Relaxed point defects in ZnCdSeS (Pca21)

Each is one defect in a periodic cell, named by the atoms that it adds and removes. Nearby atoms may have rearranged, and its site needn't be the most stable one. Unless it was free, the lattice is the bulk crystal's, which may come from another functional.

One S vacancy (Cd12S11Se12Zn12, charge +2), relaxed in r2SCAN+rVV10:
47
Lattice="-7.0255 0 6.6391 0 -8.1048 6.6391 7.0255 8.1048 6.6391" pbc="T T T"
Se 0.698 0.878 2.336
Zn -0.566 -1.033 3.22
Se -0.705 -0.85 5.695
Se -4.181 0.934 5.69
Se 2.847 0.933 5.72
S -0.515 -5.182 5.937
S -0.471 2.977 5.898
S 3.059 5.14 5.953
Cd 0.627 -3.012 6.059
Zn -2.993 -1.016 6.52
Zn 0.585 1.024 6.566
Cd 4.166 2.976 6.748
Se -2.905 -0.937 8.982
Se 4.198 -0.857 9.015
Se 0.724 0.885 9.001
Se 4.18 7.19 9.045
S -3.076 -5.143 9.184
S -2.973 2.885 9.237
S 0.466 5.148 9.174
S -6.529 -3.002 9.3
S 3.957 2.964 9.257
Zn -4.105 -7.106 9.884
Zn -4.105 0.987 9.938
Cd -4.094 -3.009 10.044
Zn 2.969 1.021 9.983
Cd 6.353 2.946 10.016
Cd -0.522 2.991 10.02
Cd 2.864 5.126 10.014
Zn -0.856 -0.498 10.052
Cd -0.874 -5.604 10.152
Cd 3.476 -3.012 10.17
Se -0.678 -0.909 12.367
Se 2.828 0.891 12.385
S -0.478 2.974 12.548
S 3.004 5.144 12.542
S -3.937 -2.972 12.586
Zn -6.458 -7.139 13.161
Zn -2.966 -0.981 13.217
Zn 0.559 1.035 13.243
Cd 0.647 -2.985 13.297
Zn 4.104 -0.993 13.253
Cd 4.087 3 13.288
Cd -2.881 -5.148 13.357
Cd 0.621 5.106 13.385
Se 0.661 0.924 15.67
Zn -0.528 -0.996 16.527
Se -0.666 -0.953 18.975

One S vacancy (Cd12S11Se12Zn12, charge -2), relaxed in r2SCAN+rVV10:
47
Lattice="-7.0255 0 6.6391 0 -8.1048 6.6391 7.0255 8.1048 6.6391" pbc="T T T"
Se 0.715 0.781 2.4
Zn -0.5 -1.101 3.376
Se 2.84 0.909 5.639
S -0.476 2.991 5.613
S -0.493 -5.253 5.84
Se -0.512 -1.134 5.84
Se -4.112 0.877 5.756
S 2.974 5.127 5.823
Zn 0.515 1.035 6.435
Zn -2.819 -1.05 6.631
Cd 4.082 3.003 6.637
Cd 0.693 -3.398 7.338
Se 0.634 1.15 8.915
Se 4.243 7.167 9.03
Se -2.63 -0.977 9.093
Se 4.069 -0.974 9.072
S -6.476 -3.016 9.204
S 4.015 2.984 9.195
S -3.17 3.103 9.213
S 0.473 5.161 9.23
S -2.913 -5.142 9.257
Cd -0.257 -4.803 9.556
Zn -3.951 1.005 9.782
Zn 2.907 1.04 9.819
Zn -3.97 -7.087 9.943
Cd 1.901 -2.48 10.025
Zn -0.185 -0.981 10.012
Cd 6.434 2.965 9.981
Cd -0.797 3.067 9.999
Cd 2.893 5.124 10.009
Cd -4.064 -2.995 10.059
Se 2.809 0.901 12.316
Se -0.763 -0.906 12.473
S -0.497 2.954 12.543
S -4.118 -2.991 12.605
S 3.07 5.124 12.552
Zn -6.448 -7.178 13.228
Zn 4.033 -1.062 13.184
Zn 0.538 0.992 13.247
Cd -2.802 -5.068 13.338
Cd 0.578 -3.042 13.326
Zn -3.057 -1.03 13.279
Cd 0.646 5.094 13.31
Cd 4.151 2.937 13.356
Se 0.735 0.891 15.692
Zn -0.631 -1.003 16.482
Se -0.693 -0.969 18.957

One S vacancy (Cd12S11Se12Zn12, charge -1, atomic moments summing to 0.5 μB), relaxed in r2SCAN+rVV10:
47
Lattice="-7.0255 0 6.6391 0 -8.1048 6.6391 7.0255 8.1048 6.6391" pbc="T T T"
Se 0.704 0.841 2.414
Zn -0.518 -1.073 3.349
Se -4.124 0.886 5.733
Se 2.859 0.903 5.659
S -0.463 2.969 5.685
S 2.95 5.157 5.743
Se -0.536 -1.111 5.831
S -0.459 -5.18 5.926
Zn 0.548 1.012 6.475
Zn -2.853 -1.038 6.615
Cd 4.072 3.039 6.615
Cd 0.65 -3.233 7.277
Se 0.67 1.064 8.955
Se 4.224 7.159 9.017
Se -2.681 -0.982 9.079
Se 4.056 -1 9.059
S -6.488 -2.992 9.213
S 4.034 2.989 9.181
S -3.165 3.094 9.223
S 0.467 5.132 9.238
S -2.89 -5.126 9.264
Cd -0.286 -4.823 9.687
Zn -3.974 1.011 9.817
Zn 2.963 1.044 9.84
Zn -3.982 -7.086 9.91
Cd 2.014 -2.725 9.879
Zn -0.291 -1.004 9.928
Cd -0.774 3.025 10
Cd 6.441 2.987 10.032
Cd 2.891 5.112 10.02
Cd -4.089 -3.011 10.078
Se 2.821 0.928 12.325
Se -0.694 -0.943 12.391
S -0.506 2.95 12.538
S -4.096 -2.981 12.621
S 3.055 5.136 12.557
Zn -6.438 -7.15 13.243
Zn 4.028 -1.041 13.164
Zn 0.54 0.995 13.241
Cd -2.823 -5.087 13.342
Zn -2.995 -1.031 13.251
Cd 0.626 5.096 13.311
Cd 0.606 -3.055 13.356
Cd 4.146 2.965 13.363
Se 0.702 0.891 15.695
Zn -0.638 -1.03 16.503
Se -0.688 -0.94 18.967

One Se vacancy (Cd12S12Se11Zn12, charge +2), relaxed in r2SCAN+rVV10:
47
Lattice="-7.0255 0 6.6391 0 -8.1048 6.6391 7.0255 8.1048 6.6391" pbc="T T T"
Zn -0.876 -1.441 3.432
Se -0.673 -0.924 5.731
Se -4.128 0.925 5.749
Se 2.853 0.898 5.75
S -0.494 -5.114 5.924
S -0.467 2.974 5.925
S 3.044 5.116 5.942
Zn -2.96 -1.044 6.593
Zn 0.564 1.018 6.561
Cd 0.674 -2.993 6.684
Cd 4.156 2.99 6.743
Se -2.828 -0.989 9.035
Se 4.169 -0.91 9.032
Se 0.66 0.935 8.994
Se 4.15 7.237 8.992
S -3.103 -5.14 9.172
S -6.555 -2.976 9.175
S 0.548 -2.95 9.205
S -3.032 2.983 9.244
S 0.468 5.153 9.22
S 3.974 2.973 9.254
Zn -4.081 -7.087 9.938
Zn -0.497 -0.994 9.888
Zn 2.937 1.011 9.888
Cd -0.585 3.015 10.015
Cd 6.377 2.97 9.987
Cd 2.861 5.127 9.988
Cd -4.197 -3 10.054
Cd 2.933 -2.962 10.083
Zn -3.515 0.992 10.128
Cd -0.921 -4.661 10.189
Se -0.666 -0.918 12.33
Se 2.816 0.9 12.33
Se -0.697 7.135 12.346
S -0.491 2.936 12.543
S 3.044 5.144 12.523
Zn -6.479 -7.096 12.608
S -3.964 -2.974 12.552
Zn -2.92 -1.035 13.243
Zn 4.034 -1.009 13.173
Zn 0.558 1 13.229
Cd 0.646 -2.956 13.349
Cd 4.095 2.966 13.27
Cd 0.642 5.065 13.269
Cd -2.868 -5.089 13.378
Se 0.674 0.91 15.691
Zn -0.586 -1.015 16.515

One Se vacancy (Cd12S12Se11Zn12, charge -2), relaxed in r2SCAN+rVV10:
47
Lattice="-7.0255 0 6.6391 0 -8.1048 6.6391 7.0255 8.1048 6.6391" pbc="T T T"
Zn -0.056 -0.563 2.287
Zn 2.136 1.539 3.369
Se -0.665 -0.903 5.576
Se -4.275 0.807 5.748
Se 2.773 0.912 5.749
S 2.974 5.116 5.881
S -0.587 2.914 6.018
S -0.359 -5.312 6.058
Cd 0.545 -2.945 6.675
Zn -2.835 -1 6.666
Zn 0.48 0.94 6.656
Cd 4.093 2.97 6.712
Se 4.157 -0.888 8.992
Se 4.343 7.22 9.018
Se -2.999 -0.716 9.09
Se 0.655 0.932 9.11
S -6.495 -2.915 9.242
S 0.377 -2.917 9.218
S -3.144 2.977 9.233
S 0.567 5.123 9.232
S -2.805 -5.2 9.345
S 4.078 2.973 9.271
Zn -3.992 -7.111 9.928
Cd -4.007 -2.993 9.922
Zn -0.703 -0.987 9.869
Zn 2.96 1.045 9.929
Cd -0.189 -5.452 10.02
Cd 2.796 -2.944 9.951
Cd -0.711 3.017 9.965
Cd 3.017 5.174 10.046
Cd 6.503 3.027 10.154
Se -0.683 -0.941 12.365
Se 2.859 0.938 12.382
S -4.037 -2.988 12.504
S -0.519 2.941 12.529
S 3.105 5.107 12.595
Zn 4.042 -1.051 13.23
Zn -2.997 -1.033 13.168
Zn 0.55 1.001 13.215
Cd -3.013 -5.176 13.32
Cd 0.566 -3.07 13.321
Cd 0.66 5.06 13.341
Cd 4.243 2.967 13.442
Zn -6.499 -7.431 13.548
Se 0.713 0.938 15.675
Zn -0.555 -1.034 16.442
Se -0.743 -1.077 18.853

One Se vacancy (Cd12S12Se11Zn12, charge -1, atomic moments summing to 0.5 μB), relaxed in r2SCAN+rVV10:
47
Lattice="-7.0255 0 6.6391 0 -8.1048 6.6391 7.0255 8.1048 6.6391" pbc="T T T"
Zn -0.164 -0.502 2.585
Se -0.659 -0.898 5.542
Se 2.768 0.913 5.729
Se -4.294 0.863 5.784
S -0.517 2.909 5.883
S 2.988 5.145 5.887
S -0.4 -5.257 6.056
Zn -2.87 -0.981 6.578
Zn 0.472 0.947 6.634
Cd 0.56 -2.93 6.689
Cd 4.092 2.988 6.691
Se 4.157 -0.887 9.01
Se -2.994 -0.771 9.047
Se 4.301 7.255 9.037
Se 0.617 0.89 9.083
S 0.375 -3.03 9.23
S -6.515 -2.839 9.24
S -3.159 2.961 9.203
S 4.044 2.977 9.248
S 0.522 5.136 9.241
S -2.796 -5.195 9.35
Zn -4.027 -7.064 9.941
Cd -0.109 -5.629 9.921
Zn -0.667 -1.055 9.907
Zn 2.931 1.048 9.917
Zn -4.508 1.145 9.893
Cd -4.044 -3.033 9.951
Cd 2.8 -2.947 9.965
Cd -0.715 3.002 9.978
Cd 2.983 5.168 10.028
Cd 6.46 3.078 10.14
Se -0.686 -0.938 12.372
Se 2.841 0.949 12.372
S -4.031 -2.982 12.518
S -0.518 2.952 12.532
S 3.086 5.126 12.579
Zn -2.996 -1.027 13.18
Zn 4.036 -1.016 13.245
Zn 0.546 1.01 13.231
Cd -2.928 -5.147 13.281
Cd 0.575 -3.068 13.325
Cd 0.651 5.072 13.347
Cd 4.195 2.985 13.451
Zn -6.531 -7.319 13.552
Se 0.69 0.979 15.696
Zn -0.552 -0.993 16.491
Se -0.716 -0.996 18.942

One interstitial S atom (Cd12S13Se12Zn12, charge -2), loosely relaxed in r2SCAN+rVV10:
49
Lattice="-7.0255 0 6.6391 0 -8.1048 6.6391 7.0255 8.1048 6.6391" pbc="T T T"
Se 0.383 0.62 2.543
Zn -0.722 -1.252 3.408
Se -4.12 0.915 5.636
Se 2.786 1.02 5.597
S -0.587 -5.115 5.795
Se -0.646 -1.001 5.825
S 3.001 5.159 5.78
S -0.535 2.984 5.852
Zn 0.542 1.052 6.535
Zn -2.954 -0.989 6.566
Cd 4.145 3.03 6.556
Cd 0.713 -3.083 6.814
S 1.896 -5.074 8.106
Se 4.17 -1.011 8.996
Se -3.018 -0.715 8.992
Se 0.757 0.91 8.992
Se 4.121 7.107 8.965
S 3.979 2.919 9.13
S 0.562 5.181 9.147
S -3.067 -5.132 9.19
S -6.552 -3.062 9.267
S 0.221 -2.724 9.362
S -2.454 2.987 9.543
Zn -4.223 1.362 9.663
Cd 2.81 -3.192 9.824
Zn -4.042 -7.128 9.876
Cd -0.584 -5.107 9.904
Zn -0.767 -0.78 9.919
Zn 3.02 0.931 9.862
Cd 6.377 2.885 9.933
Cd -4.099 -2.917 9.96
Cd 2.918 5.061 10.007
Cd -0.134 3.017 10.244
Se 2.862 0.893 12.32
S -3.911 -2.844 12.447
Se -0.695 -0.798 12.375
S 3.014 5.149 12.536
S -0.364 3.029 12.747
Zn 4.126 -1.061 13.132
Cd 0.59 -2.973 13.224
Zn -3 -0.878 13.162
Zn 0.622 1.015 13.281
Cd 4.103 2.988 13.314
Zn -6.317 -6.81 13.43
Cd 0.63 5.278 13.399
Cd -2.864 -5.031 13.54
Se 0.686 0.827 15.69
Zn -0.584 -1.079 16.572
Se -0.617 -0.794 18.994

One interstitial S atom (Cd12S13Se12Zn12, charge -1, atomic moments summing to 0.7 μB), loosely relaxed in r2SCAN+rVV10:
49
Lattice="-7.0255 0 6.6391 0 -8.1048 6.6391 7.0255 8.1048 6.6391" pbc="T T T"
Se -0.334 0.781 2.067
Zn -0.71 -1.162 3.356
Se 2.871 0.96 5.648
Se -4.175 0.949 5.693
S -0.486 -5.069 5.812
Se -0.653 -0.892 5.754
S -0.554 2.996 5.847
S 3.033 5.117 5.774
Zn 0.582 1.11 6.492
Zn -2.945 -0.957 6.584
Cd 4.181 3.027 6.62
Cd 0.641 -2.998 6.787
S 1.75 -5.495 8.772
Se 4.159 -1.039 9.017
Se -2.97 -0.763 9.032
Se 0.792 0.951 8.952
Se 4.033 7.088 9.001
S 0.642 5.218 9.091
S -6.538 -2.947 9.237
S 4.03 2.92 9.169
S -3.154 -5.059 9.254
S 0.273 -2.682 9.26
S -2.351 3.124 9.353
Zn -4.072 -7.092 9.885
Cd 2.78 -3.227 9.857
Zn -0.686 -0.743 9.888
Zn 3.049 0.933 9.86
Zn -3.785 1.348 9.892
Cd 6.432 2.984 9.938
Cd -0.64 -4.981 9.97
Cd -4.145 -2.895 10.077
Cd 2.938 5.02 10.078
Cd -0.05 3.078 10.176
Se -0.67 -0.832 12.348
Se 2.902 0.918 12.325
S -3.978 -2.936 12.59
S 3.087 5.146 12.589
S -0.363 3.007 12.662
Zn -6.484 -7.052 13.117
Cd 0.628 -2.994 13.193
Zn 4.086 -1.069 13.16
Zn -2.945 -0.958 13.223
Zn 0.64 1.014 13.256
Cd 4.193 2.969 13.394
Cd 0.68 5.218 13.362
Cd -2.942 -5.1 13.526
Se 0.658 0.882 15.678
Zn -0.575 -1.089 16.46
Se -0.677 -0.955 18.876

One interstitial Se atom (Cd12S12Se13Zn12, charge -2), loosely relaxed in r2SCAN+rVV10:
49
Lattice="-7.0255 0 6.6391 0 -8.1048 6.6391 7.0255 8.1048 6.6391" pbc="T T T"
Se 0.353 0.523 2.53
Zn -0.767 -1.325 3.394
Se 2.782 1 5.623
Se -4.163 0.941 5.69
Se -0.698 -0.986 5.809
S -0.538 2.977 5.821
S 2.998 5.134 5.805
S -0.577 -5.136 5.852
Zn 0.517 1.05 6.522
Zn -2.989 -0.976 6.591
Cd 4.152 3.01 6.584
Cd 0.644 -3.014 6.863
Se 1.838 -5.044 8.269
Se 4.184 -1.014 9.02
Se -3.048 -0.736 9.018
Se 0.771 0.91 8.977
Se 4.075 7.083 8.991
S 0.566 5.17 9.125
S -3.061 -5.152 9.217
S 3.978 2.897 9.156
S -6.555 -3.126 9.313
S 0.163 -2.646 9.398
S -2.386 2.946 9.535
Zn -4.184 1.317 9.746
Zn -4.041 -7.134 9.924
Cd -0.551 -5.114 9.871
Cd 2.845 -3.174 9.878
Zn -0.804 -0.712 9.936
Zn 3.011 0.913 9.884
Cd -4.094 -2.949 10.003
Cd 6.361 2.841 9.997
Cd 2.897 5.026 10.037
Cd -0.081 3.01 10.254
Se 2.851 0.884 12.343
Se -0.714 -0.79 12.393
S -3.95 -2.872 12.492
S 3.006 5.142 12.563
S -0.363 3.014 12.754
Cd 0.57 -2.979 13.197
Zn 4.089 -1.072 13.168
Zn -3.008 -0.913 13.186
Zn 0.609 1.006 13.314
Cd 4.101 2.979 13.344
Zn -6.425 -6.966 13.414
Cd 0.635 5.238 13.455
Cd -2.837 -5.038 13.577
Se 0.69 0.814 15.722
Zn -0.568 -1.105 16.573
Se -0.649 -0.868 19.002

One interstitial Se atom (Cd12S12Se13Zn12, charge -1, atomic moments summing to 0.7 μB), loosely relaxed in r2SCAN+rVV10:
49
Lattice="-7.0255 0 6.6391 0 -8.1048 6.6391 7.0255 8.1048 6.6391" pbc="T T T"
Se -0.446 0.804 2.045
Zn -0.734 -1.135 3.361
Se -4.194 0.927 5.703
Se 2.874 0.937 5.704
S -0.492 -5.077 5.811
Se -0.657 -0.906 5.764
S 3.017 5.095 5.817
S -0.578 2.969 5.873
Zn 0.569 1.089 6.52
Zn -2.952 -0.97 6.585
Cd 4.19 3.014 6.646
Cd 0.633 -3.013 6.814
Se 1.744 -5.523 8.781
Se 4.154 -1.062 9.047
Se -2.966 -0.792 9.041
Se 0.797 0.928 8.978
Se 4 7.06 9.022
S 0.631 5.207 9.108
S 4.018 2.895 9.195
S -3.219 -5.065 9.263
S -6.555 -2.924 9.258
S 0.252 -2.697 9.287
S -2.323 3.099 9.407
Zn -4.092 -7.117 9.904
Cd 2.787 -3.224 9.911
Zn -0.694 -0.758 9.906
Zn 3.048 0.906 9.896
Cd 6.427 2.997 9.94
Cd -0.738 -4.962 10.005
Zn -3.699 1.3 9.974
Cd -4.169 -2.891 10.11
Cd 2.925 4.993 10.101
Cd -0.018 3.058 10.212
Se -0.676 -0.846 12.367
Se 2.893 0.899 12.355
S -3.983 -2.955 12.615
S 3.09 5.124 12.608
S -0.355 2.995 12.695
Zn -6.525 -7.09 13.097
Cd 0.605 -3.018 13.21
Zn 4.067 -1.085 13.189
Zn -2.945 -0.988 13.256
Zn 0.633 0.994 13.285
Cd 4.198 2.946 13.411
Cd 0.693 5.203 13.391
Cd -2.957 -5.124 13.574
Se 0.635 0.869 15.705
Zn -0.585 -1.105 16.487
Se -0.694 -0.994 18.899

One interstitial Cd atom (Cd13S12Se12Zn12, charge +2), relaxed in r2SCAN+rVV10:
49
Lattice="-7.0255 0 6.6391 0 -8.1048 6.6391 7.0255 8.1048 6.6391" pbc="T T T"
Se 0.668 0.919 2.428
Zn -0.589 -0.988 3.251
Se -0.673 -0.882 5.742
Se 2.996 0.995 5.71
Se -4.154 0.939 5.766
S -0.462 -5.139 5.948
S 3.039 5.129 5.918
S -0.536 2.924 5.996
Zn -3.03 -1.147 6.526
Zn 0.792 1.003 6.509
Cd 0.535 -2.991 6.784
Cd 4.211 3.076 6.779
Cd -1.717 1.067 7.723
Se 4.195 -0.933 9.049
Se -2.844 -0.988 9.08
Se 0.692 0.897 9.058
Se 4.168 7.191 9.053
S -6.637 -2.96 9.239
S -2.981 2.92 9.166
S -3.025 -5.153 9.271
S 0.502 -3.018 9.299
S 3.981 2.968 9.272
S 0.482 5.159 9.252
Zn -4.075 -7.108 9.911
Zn -4.114 0.995 9.938
Cd -4.276 -3.111 9.984
Zn -0.504 -1.08 10.002
Zn 3.069 1.003 9.977
Cd 2.889 5.122 10.023
Cd -0.637 -5.145 10.07
Cd 2.913 -2.976 10.05
Cd 6.38 2.976 10.062
Cd -0.542 3.061 10.138
Se -0.624 -0.933 12.406
Se 2.851 0.897 12.382
S -4.136 -2.735 12.481
S -0.442 2.945 12.615
S 2.999 5.054 12.558
Cd -3.108 -4.813 13.168
Zn 4.08 -1.024 13.24
Zn -6.474 -7.1 13.255
Zn -2.882 -0.952 13.257
Zn 0.6 0.998 13.287
Cd 0.652 -3.012 13.381
Cd 4.162 2.941 13.372
Cd 0.595 5.132 13.356
Se 0.672 0.931 15.723
Zn -0.542 -0.992 16.578
Se -0.67 -0.904 19.014

One interstitial Cd atom (Cd13S12Se12Zn12, charge +1, atomic moments summing to 0.6 μB), relaxed in r2SCAN+rVV10:
49
Lattice="-7.0255 0 6.6391 0 -8.1048 6.6391 7.0255 8.1048 6.6391" pbc="T T T"
Se 0.667 0.908 2.408
Zn -0.562 -1.017 3.242
Se -0.648 -0.914 5.702
Se -4.201 0.928 5.719
Se 2.942 0.969 5.719
S -0.478 -5.144 5.943
S -0.461 2.993 5.919
S 3.05 5.16 5.954
Zn -2.994 -1.085 6.538
Zn 0.718 1.02 6.53
Cd 0.564 -2.998 6.751
Cd 4.183 3.053 6.75
Cd -1.716 1.069 7.816
Se -2.905 -1.039 9.113
Se 4.212 -0.928 9.055
Se 0.757 0.899 9.098
Se 4.181 7.178 9.064
S -6.613 -2.993 9.214
S -3.018 -5.179 9.269
S 0.471 -2.969 9.26
S -3.068 3.011 9.258
S 3.997 2.961 9.26
S 0.487 5.137 9.254
Zn -4.083 -7.122 9.902
Zn -4.111 1.007 9.928
Cd -0.609 -5.123 10.028
Cd -4.259 -3.136 10.031
Zn -0.545 -1.049 9.985
Zn 3.076 1 9.987
Cd 2.897 5.105 10.025
Cd 2.86 -2.929 10.085
Cd -0.598 3.034 10.096
Cd 6.39 2.965 10.056
Se -0.646 -0.908 12.398
Se 2.86 0.912 12.4
S -4.083 -2.815 12.534
S -0.457 2.954 12.59
S 3.025 5.094 12.558
Zn -6.479 -7.104 13.242
Cd -3.017 -4.9 13.207
Zn -2.905 -0.963 13.261
Zn 4.093 -1.003 13.262
Zn 0.59 1.012 13.27
Cd 0.616 5.122 13.333
Cd 0.654 -2.977 13.37
Cd 4.153 2.969 13.382
Se 0.665 0.914 15.701
Zn -0.536 -1.012 16.572
Se -0.669 -0.914 19.01

One interstitial Zn atom (Cd12S12Se12Zn13, charge +2), relaxed in r2SCAN+rVV10:
49
Lattice="-7.0255 0 6.6391 0 -8.1048 6.6391 7.0255 8.1048 6.6391" pbc="T T T"
Se 0.62 0.921 2.37
Zn -0.595 -0.991 3.261
Se -0.67 -0.909 5.714
Se -4.181 0.923 5.719
Se 2.862 0.932 5.733
S -0.483 -5.143 5.889
S 3.057 5.13 5.894
S -0.498 2.959 5.956
Zn -2.968 -1.041 6.487
Zn 0.59 1.001 6.516
Cd 0.578 -3.006 6.686
Cd 4.148 3.006 6.707
Zn -1.713 1.07 8.613
Se -2.868 -0.986 9.021
Se 4.193 -0.913 9.011
Se 0.632 0.911 9.039
Se 4.177 7.203 9.017
S -3.017 -5.151 9.235
S 0.526 -3.039 9.22
S -6.589 -2.937 9.227
S -2.964 2.884 9.217
S 3.96 2.984 9.223
S 0.518 5.227 9.195
Zn -4.071 -7.105 9.899
Cd 2.891 -2.902 10.049
Zn -0.509 -1.164 9.982
Zn -4.231 0.972 9.971
Zn 3.166 1.021 10.015
Cd 6.377 3.006 10.001
Cd 2.915 5.155 10.028
Cd -0.634 -5.136 10.063
Cd -4.28 -3.185 10.091
Cd -0.444 3.194 10.187
Se -0.658 -0.923 12.368
Se 2.842 0.907 12.379
S 3.03 5.116 12.549
S -4.027 -2.901 12.563
S -0.46 2.972 12.639
Zn -6.472 -7.089 13.193
Cd -2.952 -5.039 13.219
Zn -2.929 -0.987 13.208
Zn 4.096 -1.02 13.217
Zn 0.568 0.998 13.25
Cd 0.655 -3.001 13.316
Cd 4.154 2.988 13.34
Cd 0.641 5.159 13.351
Se 0.675 0.952 15.68
Zn -0.54 -0.954 16.556
Se -0.667 -0.911 18.983

S in place of one Cd atom (Cd11S13Se12Zn12, charge +2), loosely relaxed in r2SCAN+rVV10:
48
Lattice="-7.0255 0 6.6391 0 -8.1048 6.6391 7.0255 8.1048 6.6391" pbc="T T T"
Se 0.697 0.871 2.385
Zn -0.578 -1.02 3.271
Se -0.706 -0.837 5.735
Se -4.154 0.868 5.7
Se 2.82 0.978 5.685
S -0.494 3.06 5.799
S 3.031 5.152 5.849
S -0.532 -5.251 5.957
Zn 0.545 1.105 6.547
Zn -2.982 -1.083 6.639
Cd 4.145 3.038 6.719
S 0.784 -2.979 6.784
S 0.625 -2.918 8.924
Se 4.238 -0.854 9.031
Se 0.693 0.953 8.984
Se 4.188 7.191 9.025
Se -2.891 -0.976 9.08
S -2.993 2.934 9.196
S 3.982 2.974 9.237
S 0.491 5.139 9.219
S -3.043 -5.102 9.296
S -6.623 -2.997 9.26
Zn -0.596 -0.886 9.812
Zn -4.059 -7.106 9.882
Cd -0.615 -5.183 9.911
Zn -4.062 1.01 9.891
Zn 2.961 1.038 9.929
Cd -4.256 -3.014 10.012
Cd 3.086 -2.984 9.984
Cd -0.587 3.005 10.037
Cd 2.895 5.125 10.026
Cd 6.368 2.937 10.063
Se -0.698 -0.986 12.26
Se -0.655 7.151 12.335
Se 2.838 0.893 12.36
S -0.495 2.933 12.55
S 3.011 5.116 12.56
S -4.264 -2.912 12.789
Zn -6.454 -7.161 13.218
Zn 4.099 -1.019 13.208
Zn 0.55 0.98 13.198
Cd -2.841 -5.235 13.336
Zn -2.905 -0.798 13.268
Cd 0.662 -2.968 13.362
Cd 4.075 2.982 13.382
Cd 0.607 5.075 13.355
Se 0.689 0.933 15.653
Zn -0.488 -0.996 16.537

Cd in place of one S atom (Cd13S11Se12Zn12, charge +4), relaxed in r2SCAN+rVV10:
48
Lattice="-7.0255 0 6.6391 0 -8.1048 6.6391 7.0255 8.1048 6.6391" pbc="T T T"
Se 0.724 0.866 2.297
Zn -0.6 -1.032 3.141
Se -0.741 -0.77 5.62
Se -4.19 0.917 5.666
Se 2.893 0.935 5.673
S -0.376 3.116 5.849
S 2.916 5.154 5.79
S -0.524 -5.157 5.89
Cd 0.565 -2.958 5.973
Zn 0.629 1.021 6.471
Zn -2.977 -0.981 6.552
Cd 4.126 2.988 6.719
Se 0.735 0.903 8.921
Se -2.898 -0.951 9.004
Se 4.237 -0.784 8.96
Se 4.125 7.147 8.988
S -2.927 2.84 9.139
S -3.125 -5.176 9.21
S 3.918 3.016 9.203
S -6.564 -3.003 9.282
S 0.448 5.151 9.639
Zn -4.133 -7.159 9.871
Cd 3.624 -3.023 9.945
Zn -4.093 0.984 9.899
Zn 2.959 1.075 9.933
Cd -4.14 -3.021 10.016
Zn -0.85 -0.445 9.981
Cd 6.319 2.948 9.974
Cd -0.937 -5.725 10.083
Cd -0.564 2.876 10.095
Cd 2.972 5.133 10.189
Cd 0.637 -3.016 11.113
Se -0.614 -0.996 12.347
Se 2.821 0.942 12.328
S -3.979 -2.972 12.563
S -0.52 2.943 12.59
S 3.026 5.156 12.671
Zn -6.466 -7.091 13.127
Cd -2.905 -5.138 13.244
Zn -2.999 -1.019 13.171
Zn 4.025 -0.941 13.206
Zn 0.613 1.063 13.25
Cd 4.124 3 13.328
Cd 0.605 5.102 13.373
Cd 0.785 -3.004 13.946
Se 0.639 0.908 15.655
Zn -0.57 -0.896 16.658
Se -0.721 -0.93 19.058

Cd in place of one S atom (Cd13S11Se12Zn12, charge -2), relaxed in r2SCAN+rVV10:
48
Lattice="-7.0255 0 6.6391 0 -8.1048 6.6391 7.0255 8.1048 6.6391" pbc="T T T"
Se 0.671 0.788 2.342
Zn -0.542 -1.053 3.375
S -0.561 3.023 5.588
Se 2.798 0.919 5.679
Se -4.149 0.986 5.721
Se -0.613 -0.992 5.797
S -0.582 -5.255 5.854
Zn 0.474 1.14 6.449
Zn -2.949 -1.018 6.488
S 3.407 5.03 6.459
Cd 4.329 2.716 6.826
Cd 0.307 -3.228 7.193
Se 0.672 1.171 8.904
S 0.498 5.267 8.88
Se -3.027 -0.942 8.96
Se 4.057 -1.124 9.119
Se 4.226 7.287 9.12
S -3.052 -5.085 9.181
S -6.58 -2.995 9.217
S -2.838 2.867 9.202
S 3.974 2.827 9.328
Cd -0.426 -4.973 9.497
Cd 0.771 -2.506 9.769
Zn -0.77 -0.625 9.779
Cd 2.86 5.102 9.768
Zn -4.062 -7.006 9.928
Zn 2.894 0.852 9.899
Zn -4.085 1.035 9.856
Cd 6.396 2.965 10.002
Cd -0.455 3.233 9.986
Cd -4.189 -3.015 10.14
Cd 3.045 -3.455 10.589
Se -0.891 -0.825 12.359
Se 2.806 0.778 12.363
S 3.034 5.138 12.372
S -0.361 2.965 12.516
S -4.269 -2.984 12.662
Cd 0.805 -2.939 12.734
Zn -6.445 -7.136 13.178
Zn 0.527 0.937 13.222
Cd -2.839 -4.975 13.304
Zn -3.115 -1.078 13.318
Zn 4.25 -0.966 13.309
Cd 4.019 2.957 13.271
Cd 0.688 5.135 13.343
Se 0.681 0.924 15.655
Zn -0.611 -1.021 16.39
Se -0.595 -0.95 18.884

Cd in place of one S atom (Cd13S11Se12Zn12, charge -4), relaxed in r2SCAN+rVV10:
48
Lattice="-7.0255 0 6.6391 0 -8.1048 6.6391 7.0255 8.1048 6.6391" pbc="T T T"
Se 0.53 0.863 2.416
Zn -0.601 -1.062 3.308
Se -0.575 -1.026 5.738
S -0.208 -5.172 5.756
Se -4.191 0.8 5.835
Se 2.816 0.923 5.793
S 3.089 5.166 5.768
S -0.547 2.811 6.249
Zn -2.849 -1.061 6.676
Cd 4.07 3.085 6.713
Cd 1.072 -3.075 6.789
Zn 0.561 0.893 6.762
Cd -2.015 -4.277 7.385
Cd -0.285 -3.011 9.08
Se 4.102 -0.918 9.129
Se -2.922 -0.718 9.116
S 0.481 5.161 9.113
Se 4.124 7.068 9.095
Se 0.734 1.08 9.205
S -6.491 -2.971 9.255
S 3.996 2.94 9.255
S -3.302 -5.398 9.394
Cd 2.412 -3.024 9.405
S -3.069 2.993 9.369
Cd -3.984 -3.012 9.91
Zn -4.246 1.094 9.953
Cd 6.421 2.968 9.951
Zn -0.554 -0.773 10.09
Zn 2.988 1.008 10.136
Cd -0.636 3.161 10.08
Cd 2.773 5.018 10.09
Cd -0.853 -5.326 10.31
Cd 0.589 -3.143 11.747
S -3.614 -2.915 12.408
Se -0.718 7.126 12.408
Se -0.566 -0.768 12.553
Se 3.08 1.165 12.555
S -0.469 2.976 12.647
S 3.133 5.072 12.634
Zn -6.512 -7.161 13.245
Zn 3.939 -1.004 13.241
Zn -2.839 -0.916 13.325
Zn 0.783 1.089 13.271
Cd 0.698 5.115 13.363
Cd -2.965 -5.165 13.478
Se 0.553 0.799 15.71
Zn -0.633 -1.158 16.582
Zn 2.755 0.781 16.669
